Relaxed structures from a DFT study of interstitial H in a stack of orthorhombic Hf0.5Zr0.5O2 between W(001) electrodes

They can include metastable forms and reference structures, such as a clean host or a free molecule. Learned potentials proposed many of the starting structures, and made any amorphous part.

A periodic cell (HHf30O120W78Zr30), relaxed in r2SCAN:
259
Lattice="11.3919 0 0 0.3881 11.6729 0 0.2704 -0.4301 26.0584" pbc="T T T"
W 10.194 6.897 0.033
W 9.468 11.413 0.05
W 10.872 2.361 0.084
W 3.965 3.263 0.076
W 8.304 4.166 0.069
W 8.684 1.966 1.432
W 10.557 4.668 1.439
W 9.815 9.122 1.436
W 2.807 9.984 1.439
W 7.241 10.927 1.424
W 11.271 0.141 1.452
W 4.226 1.07 1.55
W 1.714 2.873 1.459
W 6.146 3.764 1.458
W 3.602 5.532 1.49
W 7.997 6.463 1.478
W 0.997 7.355 1.459
W 5.443 8.268 1.495
W 2.077 0.607 3.099
W 6.482 1.518 3.059
W 10.904 2.418 3.091
W 3.913 3.315 3.124
W 8.345 4.213 3.118
W 1.345 5.091 3.071
W 5.788 6.013 3.098
W 10.186 6.905 3.108
W 3.21 7.774 3.072
W 7.621 8.697 3.089
W 0.641 9.577 3.099
W 5.022 10.471 3.056
W 9.463 11.371 3.077
W 7.246 10.947 4.534
W 11.288 0.163 4.601
W 4.283 1.058 4.609
W 8.699 1.972 4.586
W 1.724 2.857 4.604
W 6.128 3.765 4.599
W 10.52 4.668 4.615
W 3.549 5.547 4.64
W 0.991 7.336 4.623
W 5.41 8.234 4.646
W 9.84 9.138 4.641
W 2.839 10.031 4.599
W 7.978 6.471 4.652
W 6.525 1.572 6.209
W 10.898 2.425 6.197
W 1.294 5.039 6.215
W 5.76 5.95 6.206
W 3.177 7.783 6.21
W 7.639 8.775 6.235
W 0.687 9.607 6.236
W 5.027 10.444 6.192
W 9.46 11.369 6.176
W 2.083 0.593 6.278
W 3.915 3.328 6.266
W 8.279 4.223 6.276
W 10.162 6.884 6.292
W 7.232 11.035 7.478
W 4.338 1.069 7.59
W 11.146 0.135 7.679
W 8.916 1.964 7.684
W 1.7 2.849 7.667
W 6.052 3.796 7.737
W 10.371 4.655 7.734
W 0.994 7.312 7.688
W 2.938 9.972 7.704
W 3.454 5.583 7.822
W 7.906 6.801 7.818
W 5.398 7.883 7.824
W 10.137 9.124 7.894
O 9.878 0.987 9.327
O 1.933 6.169 9.266
O 4.427 6.859 9.291
O 7.156 11.081 9.384
O 4.398 0.965 9.6
O 0.876 2.44 9.631
Hf 2.353 0.722 9.736
O 6.052 3.381 9.726
O 10.973 4.793 9.741
O 3.161 10.327 9.673
O 9.672 9.715 9.787
Hf 7.721 9.17 9.931
Hf 6.344 1.31 10.224
Hf 9.102 5.937 10.193
Hf 10.275 2.823 10.309
Hf 1.731 4.287 10.26
Hf 5.489 5.27 10.35
Hf 4.259 8.782 10.381
Hf 0.922 7.487 10.549
Hf 11.016 11.119 10.531
O 3.562 4.644 11.229
O 6.057 9.184 11.255
O 1.122 -0.078 11.377
O 2.608 2.128 11.431
O 7.906 2.211 11.41
O 10.501 6.906 11.387
O 11.789 9.258 11.413
O 7.363 5.856 11.451
O 9.369 4.317 11.555
O 2.651 8.114 11.572
O 7.446 11.438 11.64
O 4.927 6.92 11.669
O 10.404 1.334 11.813
O 8.32 8.357 11.825
O 0.445 3.542 11.907
O 1.396 5.895 11.864
O 5.227 1.369 12.064
O 3.951 10.382 12.085
O 5.734 4.145 12.24
O 9.946 10.677 12.283
Zr 0.957 1.666 12.689
Zr 4.11 2.936 12.661
Zr 7.664 3.94 12.728
Zr 6.585 7.579 12.72
Zr 2.081 9.96 12.711
Zr 8.497 0.67 12.774
Zr 10.994 5.203 12.838
Zr 3.301 6.288 12.764
Zr 10.111 8.701 12.754
Zr 5.769 11.024 12.752
O 5.951 9.249 13.932
O 1.062 -0.063 13.954
O 2.609 2.096 14.002
O 7.936 2.319 14.045
O 3.417 4.603 13.965
O 10.405 6.952 13.954
O 0.551 9.098 14.007
O 7.083 -0.217 14.126
O 9.461 4.465 14.051
O 5.013 6.756 14.113
O 2.551 7.311 14.418
O 11.542 2.633 14.471
O 7.052 4.984 14.53
O 7.747 7.567 14.465
O 4.629 0.234 14.573
O 9.754 0.608 14.581
O 5.234 2.909 14.612
O 0.793 5.249 14.553
O 9.502 9.539 14.614
O 3.187 9.884 14.591
Hf 11.193 10.688 15.247
Hf 2.734 0.218 15.306
Hf 6.304 1.355 15.342
Hf 9.674 2.574 15.314
Hf 1.869 3.639 15.298
Hf 5.152 4.898 15.296
Hf 8.735 6.008 15.312
Hf 0.669 7.286 15.289
Hf 4.268 8.33 15.321
Hf 7.581 9.605 15.297
O 0.922 -0.263 16.538
O 2.467 1.907 16.542
O 3.373 4.415 16.538
O 10.305 6.743 16.464
O 5.799 9.081 16.522
O 7.847 2.09 16.588
O 9.364 4.261 16.57
O 4.901 6.584 16.639
O 11.828 8.927 16.623
O 7.31 11.242 16.592
O 0.705 3.656 17.03
O 8.224 8.628 17.029
O 10.053 10.694 16.976
O 5.179 1.35 17.092
O 10.307 1.664 17.058
O 5.824 4.004 17.102
O 7.634 6.019 17.105
O 1.345 6.327 17.05
O 3.121 8.344 17.053
O 3.731 10.981 17.095
Zr 8.615 0.52 17.827
Zr 10.992 5.19 17.757
Zr 10.074 8.707 17.818
Zr 5.617 11.01 17.848
Zr 0.799 1.592 17.852
Zr 4.104 2.89 17.877
Zr 7.691 3.973 17.878
Zr 3.195 6.345 17.884
Zr 6.52 7.558 17.867
Zr 2.035 9.878 17.898
O 10.403 6.975 18.956
O 7.035 -0.141 19.098
O 1.157 -0.042 19.122
O 2.561 2.2 19.102
O 9.519 4.469 19.13
O 3.526 4.669 19.107
O 5.943 9.348 19.107
O 7.979 2.324 19.185
O 5.067 6.876 19.261
O 0.548 9.17 19.353
O 9.439 9.807 19.423
O 9.789 0.615 19.508
O 0.843 5.265 19.523
O 4.649 0.336 19.612
O 11.507 2.62 19.572
O 7.83 7.681 19.571
O 3.335 9.85 19.612
O 5.275 2.922 19.683
O 7.056 4.981 19.669
O 2.629 7.32 19.651
Hf 0.653 7.222 20.222
Hf 7.595 9.691 20.249
Hf 8.825 6.094 20.322
Hf 2.817 0.076 20.442
Hf 6.429 1.36 20.43
Hf 9.644 2.574 20.416
Hf 1.782 3.652 20.353
Hf 5.132 5.019 20.374
Hf 4.333 8.368 20.619
Hf 11.109 10.762 20.569
O 10.398 6.718 21.432
O 2.525 1.845 21.643
O 7.533 11.21 21.594
O 9.435 4.343 21.731
O 3.265 4.448 21.659
O 6.171 8.936 21.712
O 1.459 11.213 21.7
O 7.928 2.224 21.783
O 10.286 1.049 21.875
O 4.828 6.531 21.866
O 10.373 9.58 21.916
O 0.547 3.441 22.027
O 5.769 3.917 22.04
O 7.656 6.28 22.035
O 1.31 6.427 21.969
O 5.245 1.219 22.118
O 4.094 10.807 22.09
O 3.093 8.297 22.277
Zr 4.138 2.806 22.582
Zr 7.587 4.32 22.74
Zr 0.771 1.366 22.75
Zr 11.162 5.325 22.777
Zr 3.021 6.306 23.041
Zr 6.01 10.989 22.978
Zr 6.396 7.45 23.34
Zr 8.878 1.234 23.511
Zr 2.803 9.924 23.598
Zr 10.181 8.936 23.925
O 6.951 0.66 24.03
O 1.484 5.086 24.016
O 8.04 8.483 23.959
O 0.899 9.227 24.002
O 1.934 0.336 24.097
O 10.34 6.629 24.108
O 5.194 9.395 24.097
O 9.774 11.015 24.098
O 10.851 1.901 24.214
O 8.498 3.269 24.211
O 6.548 5.466 24.153
O 3.764 3.391 24.358
H 4.469 6.904 24.403
W 6.431 0.796 25.908
W 1.728 4.957 25.936
W 5.152 10.205 25.918
W 2.433 0.066 26.029
W 6.122 5.76 26.038
W 3.643 7.182 26.006
W 7.843 8.276 26.023
W 0.943 9.158 26.029

A periodic cell (HHf30O120W78Zr30), relaxed in r2SCAN:
259
Lattice="11.3919 0 0 0.3881 11.6729 0 0.2704 -0.4301 26.0584" pbc="T T T"
W 10.19 6.878 0.035
W 10.854 2.359 0.088
W 3.92 3.275 0.102
W 8.276 4.203 0.066
W 9.461 11.422 0.061
W 8.664 1.975 1.432
W 10.533 4.659 1.444
W 9.807 9.128 1.435
W 7.232 10.927 1.431
W 11.257 0.143 1.46
W 4.22 1.079 1.542
W 1.691 2.87 1.47
W 6.123 3.766 1.46
W 3.562 5.516 1.506
W 7.974 6.476 1.463
W 0.974 7.358 1.469
W 5.435 8.295 1.51
W 2.799 10.003 1.48
W 2.064 0.611 3.105
W 6.469 1.523 3.063
W 10.885 2.418 3.1
W 3.895 3.313 3.137
W 8.323 4.22 3.114
W 1.324 5.092 3.077
W 5.769 6.013 3.081
W 10.164 6.904 3.106
W 3.199 7.774 3.063
W 7.613 8.698 3.1
W 0.628 9.578 3.107
W 5.016 10.482 3.065
W 9.452 11.377 3.086
W 7.236 10.95 4.539
W 11.277 0.164 4.608
W 4.272 1.06 4.612
W 8.685 1.978 4.59
W 1.708 2.858 4.611
W 6.113 3.77 4.601
W 10.502 4.67 4.618
W 3.534 5.548 4.643
W 0.979 7.339 4.627
W 9.828 9.138 4.645
W 2.829 10.034 4.609
W 7.961 6.472 4.65
W 5.397 8.235 4.65
W 6.513 1.573 6.215
W 10.885 2.427 6.204
W 1.281 5.04 6.218
W 5.746 5.952 6.201
W 3.165 7.783 6.208
W 7.629 8.775 6.243
W 0.676 9.608 6.24
W 5.017 10.444 6.197
W 9.45 11.372 6.182
W 2.074 0.594 6.284
W 3.903 3.331 6.272
W 8.265 4.224 6.276
W 10.148 6.882 6.292
W 7.223 11.035 7.483
W 4.33 1.07 7.596
W 11.138 0.137 7.684
W 8.905 1.963 7.692
W 1.691 2.85 7.673
W 6.042 3.797 7.739
W 10.359 4.651 7.737
W 0.984 7.313 7.692
W 2.93 9.967 7.712
W 3.444 5.583 7.825
W 7.892 6.792 7.819
W 5.389 7.882 7.829
W 10.131 9.123 7.897
O 9.868 0.985 9.332
O 1.928 6.166 9.268
O 4.419 6.857 9.295
O 7.153 11.078 9.39
O 4.397 0.963 9.605
O 0.869 2.437 9.637
Hf 2.35 0.722 9.74
O 6.048 3.381 9.728
O 10.97 4.79 9.743
O 3.157 10.326 9.679
O 9.668 9.714 9.79
Hf 7.718 9.166 9.929
Hf 6.346 1.31 10.223
Hf 9.104 5.942 10.195
Hf 10.268 2.823 10.312
Hf 1.73 4.283 10.264
Hf 5.491 5.272 10.349
Hf 4.262 8.783 10.384
Hf 11.016 11.117 10.531
Hf 0.927 7.488 10.552
O 3.565 4.644 11.229
O 6.061 9.185 11.259
O 1.122 -0.077 11.381
O 2.608 2.133 11.431
O 7.912 2.214 11.408
O 10.507 6.906 11.391
O 11.793 9.259 11.413
O 7.365 5.857 11.454
O 9.37 4.322 11.557
O 2.655 8.114 11.576
O 7.45 11.442 11.641
O 4.931 6.921 11.669
O 10.406 1.333 11.816
O 8.325 8.354 11.823
O 0.445 3.541 11.912
O 1.401 5.894 11.866
O 5.231 1.369 12.065
O 3.955 10.385 12.086
O 5.737 4.148 12.243
O 9.949 10.675 12.285
Zr 0.96 1.665 12.691
Zr 4.114 2.936 12.66
Zr 7.667 3.939 12.729
Zr 6.591 7.577 12.72
Zr 2.086 9.96 12.711
Zr 8.503 0.67 12.773
Zr 10.998 5.204 12.836
Zr 3.307 6.286 12.763
Zr 10.115 8.701 12.755
Zr 5.775 11.023 12.753
O 5.957 9.247 13.934
O 1.067 -0.065 13.957
O 2.616 2.094 14.002
O 7.943 2.317 14.044
O 3.423 4.601 13.966
O 10.409 6.95 13.957
O 0.559 9.095 14.007
O 7.091 -0.22 14.127
O 9.47 4.46 14.051
O 5.021 6.751 14.112
O 2.561 7.308 14.419
O 11.551 2.627 14.478
O 7.063 4.98 14.534
O 7.755 7.564 14.464
O 4.637 0.232 14.575
O 9.761 0.604 14.584
O 5.243 2.906 14.613
O 0.798 5.245 14.553
O 9.511 9.536 14.616
O 3.194 9.881 14.59
Hf 11.202 10.685 15.249
Hf 2.742 0.215 15.306
Hf 6.313 1.352 15.342
Hf 9.682 2.57 15.314
Hf 1.877 3.636 15.298
Hf 5.162 4.894 15.295
Hf 8.748 6.006 15.309
Hf 0.678 7.283 15.288
Hf 4.279 8.329 15.319
Hf 7.59 9.603 15.296
O 0.932 -0.267 16.543
O 2.478 1.903 16.543
O 3.386 4.409 16.537
O 10.315 6.74 16.466
O 5.811 9.077 16.524
O 7.859 2.085 16.587
O 9.38 4.258 16.569
O 4.917 6.58 16.638
O 11.838 8.921 16.627
O 7.321 11.238 16.593
O 0.719 3.651 17.036
O 1.358 6.319 17.043
O 3.132 8.34 17.048
O 8.237 8.625 17.027
O 10.065 10.69 16.979
O 5.193 1.345 17.096
O 10.317 1.663 17.062
O 5.837 3.998 17.103
O 7.648 6.015 17.102
O 3.743 10.978 17.092
Zr 8.627 0.515 17.826
Zr 11.006 5.189 17.756
Zr 10.086 8.7 17.821
Zr 5.629 11.003 17.847
Zr 0.809 1.589 17.855
Zr 4.117 2.886 17.877
Zr 7.706 3.97 17.875
Zr 3.209 6.336 17.875
Zr 6.539 7.553 17.864
Zr 2.047 9.872 17.899
O 10.43 6.971 18.958
O 7.05 -0.153 19.1
O 1.165 -0.045 19.13
O 2.574 2.196 19.1
O 9.536 4.46 19.129
O 3.547 4.664 19.102
O 5.962 9.341 19.109
O 7.987 2.317 19.182
O 5.091 6.866 19.263
O 0.566 9.168 19.364
O 9.458 9.803 19.424
O 9.8 0.609 19.509
O 0.864 5.261 19.522
O 4.662 0.333 19.608
O 11.523 2.614 19.586
O 2.65 7.316 19.627
O 7.855 7.675 19.566
O 3.359 9.852 19.594
O 5.281 2.916 19.698
O 7.074 4.973 19.663
Hf 0.683 7.217 20.225
Hf 8.848 6.089 20.325
Hf 7.615 9.684 20.257
Hf 2.829 0.078 20.43
Hf 6.445 1.345 20.433
Hf 9.652 2.57 20.411
Hf 1.798 3.652 20.355
Hf 5.154 5.013 20.374
Hf 4.364 8.372 20.591
Hf 11.113 10.755 20.579
O 10.425 6.712 21.433
O 2.532 1.835 21.629
O 7.547 11.203 21.599
O 9.468 4.331 21.734
O 3.285 4.46 21.653
O 6.183 8.939 21.712
O 1.483 11.179 21.719
O 7.945 2.214 21.779
O 10.306 1.041 21.874
O 4.859 6.537 21.889
O 10.347 9.588 21.922
O 0.585 3.446 22.048
O 5.791 3.919 22.038
O 7.68 6.271 22.02
O 1.338 6.425 21.974
O 5.263 1.2 22.118
O 4.106 10.813 22.079
O 3.087 8.31 22.195
Zr 4.159 2.794 22.546
Zr 7.61 4.32 22.737
Zr 0.779 1.372 22.753
Zr 11.193 5.33 22.786
Zr 3.071 6.328 23.035
Zr 6.017 10.959 22.983
Zr 6.406 7.428 23.352
Zr 8.879 1.232 23.511
Zr 2.766 9.938 23.521
Zr 10.168 8.949 23.94
O 6.949 0.643 24.037
O 1.522 5.116 24.033
O 8.028 8.488 23.974
O 0.872 9.26 24.001
O 1.932 0.331 24.091
O 10.356 6.629 24.113
O 5.155 9.357 24.089
O 9.778 11.021 24.107
O 10.855 1.898 24.214
O 8.5 3.258 24.216
O 6.609 5.447 24.154
O 3.781 3.272 24.337
H 2.857 7.844 24.481
W 6.451 0.771 25.922
W 1.719 4.957 25.949
W 5.109 10.182 25.905
W 2.439 0.026 26.016
W 5.979 5.817 25.981
W 3.659 7.183 25.962
W 7.846 8.276 26.043
W 0.956 9.182 26.042

A periodic cell (HHf30O120W78Zr30), relaxed in r2SCAN:
259
Lattice="11.3919 0 0 0.3881 11.6729 0 0.2704 -0.4301 26.0584" pbc="T T T"
W 8.292 4.223 0.05
W 10.153 6.957 0.035
W 9.479 11.441 0.044
W 10.832 2.389 0.074
W 11.262 0.195 1.449
W 8.647 2.004 1.418
W 1.71 2.912 1.409
W 6.104 3.8 1.409
W 10.541 4.708 1.42
W 9.789 9.167 1.447
W 2.783 10.051 1.412
W 7.219 10.973 1.401
W 4.23 1.101 1.497
W 3.598 5.615 1.534
W 7.966 6.494 1.458
W 0.979 7.385 1.455
W 5.424 8.326 1.509
W 6.46 1.553 3.039
W 2.064 0.648 3.078
W 10.887 2.46 3.077
W 3.9 3.351 3.062
W 8.317 4.251 3.095
W 1.331 5.13 3.056
W 5.77 6.048 3.079
W 10.162 6.938 3.095
W 3.19 7.83 3.071
W 7.6 8.733 3.087
W 0.619 9.614 3.092
W 5.01 10.515 3.059
W 9.442 11.414 3.067
W 7.234 10.986 4.523
W 11.277 0.201 4.588
W 4.267 1.098 4.579
W 8.683 2.012 4.571
W 1.714 2.895 4.574
W 6.109 3.801 4.574
W 10.503 4.701 4.598
W 3.533 5.583 4.636
W 7.963 6.504 4.642
W 0.976 7.369 4.618
W 9.827 9.17 4.637
W 2.825 10.074 4.589
W 5.398 8.269 4.65
W 6.511 1.602 6.194
W 10.888 2.458 6.184
W 3.903 3.353 6.234
W 1.282 5.07 6.202
W 5.746 5.973 6.188
W 3.164 7.814 6.205
W 7.626 8.811 6.234
W 0.675 9.64 6.225
W 5.018 10.479 6.189
W 9.45 11.405 6.163
W 2.072 0.628 6.262
W 8.263 4.253 6.262
W 10.148 6.913 6.281
W 7.231 11.07 7.475
W 4.322 1.093 7.574
W 1.694 2.88 7.65
W 11.139 0.16 7.668
W 8.913 1.991 7.676
W 6.036 3.808 7.719
W 10.359 4.676 7.726
W 0.984 7.34 7.688
W 2.925 10.002 7.697
W 3.434 5.596 7.815
W 7.896 6.827 7.811
W 5.389 7.886 7.822
W 10.137 9.14 7.888
O 9.88 1.004 9.32
O 1.92 6.186 9.26
O 4.416 6.87 9.291
O 7.143 11.102 9.383
O 4.388 0.995 9.586
O 0.888 2.461 9.615
Hf 2.35 0.734 9.738
O 6.056 3.392 9.71
O 10.966 4.806 9.735
O 3.166 10.344 9.668
O 9.663 9.736 9.778
Hf 7.715 9.188 9.931
Hf 6.333 1.319 10.233
Hf 9.093 5.944 10.195
Hf 10.284 2.834 10.307
Hf 1.726 4.311 10.257
Hf 5.476 5.27 10.35
Hf 4.249 8.79 10.384
Hf 11.011 11.13 10.533
Hf 0.913 7.495 10.554
O 3.556 4.644 11.231
O 6.051 9.183 11.251
O 1.118 -0.075 11.377
O 2.603 2.119 11.443
O 7.893 2.21 11.418
O 7.355 5.855 11.446
O 10.493 6.907 11.39
O 11.782 9.263 11.416
O 9.365 4.318 11.555
O 2.644 8.117 11.572
O 7.443 11.433 11.643
O 4.921 6.919 11.673
O 10.4 1.338 11.808
O 8.318 8.362 11.819
O 0.444 3.543 11.898
O 1.392 5.899 11.862
O 5.217 1.361 12.058
O 3.948 10.377 12.085
O 5.732 4.135 12.232
O 9.943 10.678 12.279
Zr 0.954 1.664 12.699
Zr 4.106 2.93 12.668
Zr 7.662 3.937 12.732
Zr 6.586 7.576 12.721
Zr 2.077 9.961 12.719
Zr 8.493 0.666 12.78
Zr 10.992 5.199 12.847
Zr 3.299 6.287 12.772
Zr 10.107 8.701 12.764
Zr 5.767 11.017 12.758
O 5.959 9.242 13.933
O 1.068 -0.065 13.96
O 2.608 2.094 14.016
O 3.421 4.599 13.969
O 10.416 6.949 13.96
O 0.552 9.098 14.014
O 7.084 -0.221 14.133
O 7.941 2.316 14.051
O 9.461 4.465 14.057
O 5.013 6.752 14.119
O 2.551 7.306 14.421
O 11.539 2.632 14.468
O 7.05 4.978 14.529
O 7.756 7.554 14.458
O 4.628 0.227 14.572
O 9.759 0.597 14.581
O 5.239 2.897 14.606
O 0.799 5.237 14.553
O 9.502 9.535 14.615
O 3.192 9.873 14.594
Hf 2.738 0.204 15.321
Hf 9.676 2.563 15.324
Hf 1.869 3.63 15.31
Hf 5.155 4.885 15.301
Hf 8.732 5.996 15.329
Hf 0.673 7.276 15.3
Hf 4.27 8.321 15.332
Hf 7.584 9.591 15.307
Hf 11.195 10.68 15.263
Hf 6.304 1.345 15.351
O 3.38 4.397 16.548
O 10.312 6.72 16.473
O 5.809 9.058 16.523
O 1.321 11.385 16.547
O 2.469 1.89 16.565
O 7.852 2.067 16.597
O 9.361 4.241 16.58
O 11.832 8.907 16.636
O 7.315 11.223 16.602
O 4.908 6.564 16.65
O 0.709 3.635 17.035
O 8.236 8.599 17.027
O 10.054 10.671 16.986
O 5.175 1.328 17.091
O 10.321 1.641 17.055
O 5.833 3.981 17.09
O 7.634 5.996 17.122
O 1.36 6.305 17.051
O 3.132 8.32 17.065
O 3.746 10.954 17.099
Zr 8.619 0.503 17.837
Zr 11.004 5.17 17.767
Zr 10.081 8.68 17.833
Zr 0.803 1.57 17.873
Zr 4.111 2.87 17.887
Zr 7.688 3.946 17.902
Zr 3.208 6.317 17.894
Zr 6.519 7.538 17.881
Zr 2.053 9.857 17.917
Zr 5.627 10.994 17.864
O 10.438 6.951 18.97
O 1.193 -0.067 19.119
O 7.047 -0.15 19.116
O 9.536 4.451 19.133
O 3.539 4.642 19.123
O 5.965 9.324 19.099
O 2.592 2.162 19.157
O 8.011 2.295 19.193
O 5.088 6.838 19.292
O 0.57 9.142 19.369
O 9.449 9.784 19.437
O 9.833 0.592 19.492
O 0.871 5.231 19.525
O 4.667 0.311 19.633
O 11.533 2.6 19.585
O 5.332 2.903 19.628
O 7.854 7.657 19.569
O 3.356 9.831 19.639
O 7.078 4.945 19.709
O 2.652 7.3 19.657
Hf 0.69 7.178 20.247
Hf 8.848 6.074 20.325
Hf 7.6 9.666 20.251
Hf 9.669 2.547 20.419
Hf 1.816 3.627 20.395
Hf 5.136 4.964 20.406
Hf 2.837 0.068 20.48
Hf 6.418 1.353 20.459
Hf 11.137 10.743 20.553
Hf 4.32 8.329 20.654
O 10.428 6.709 21.444
O 7.542 11.173 21.605
O 9.462 4.315 21.727
O 3.318 4.362 21.675
O 6.175 8.904 21.717
O 1.457 11.236 21.658
O 2.588 1.813 21.761
O 7.948 2.195 21.785
O 10.297 1.033 21.875
O 4.866 6.459 21.918
O 10.419 9.561 21.925
O 0.572 3.406 22.046
O 5.779 3.807 22.048
O 1.372 6.318 21.97
O 7.695 6.255 22.034
O 5.243 1.185 22.149
O 4.097 10.734 22.114
O 3.118 8.204 22.309
Zr 7.598 4.293 22.721
Zr 0.791 1.318 22.768
Zr 4.167 2.795 22.799
Zr 11.16 5.301 22.776
Zr 6.025 10.955 22.975
Zr 3.072 6.121 23.128
Zr 6.408 7.402 23.334
Zr 8.889 1.222 23.497
Zr 2.911 9.772 23.664
Zr 10.202 8.919 23.893
O 6.987 0.605 24.032
O 8.047 8.467 23.974
O 0.948 9.165 24.04
O 1.919 0.186 24.093
O 1.387 5.056 24.066
O 6.598 5.421 24.138
O 10.354 6.646 24.106
O 5.2 9.373 24.131
O 9.786 10.993 24.101
O 10.851 1.873 24.21
O 8.512 3.257 24.202
O 3.79 4.055 24.328
H 4.923 1.916 24.656
W 6.463 0.896 25.895
W 1.836 4.956 25.93
W 2.443 0.186 26.007
W 4.177 2.952 25.983
W 5.982 5.828 25.952
W 3.635 7.179 25.997
W 7.835 8.258 26.024
W 0.873 9.163 26.048
W 5.161 10.169 25.97
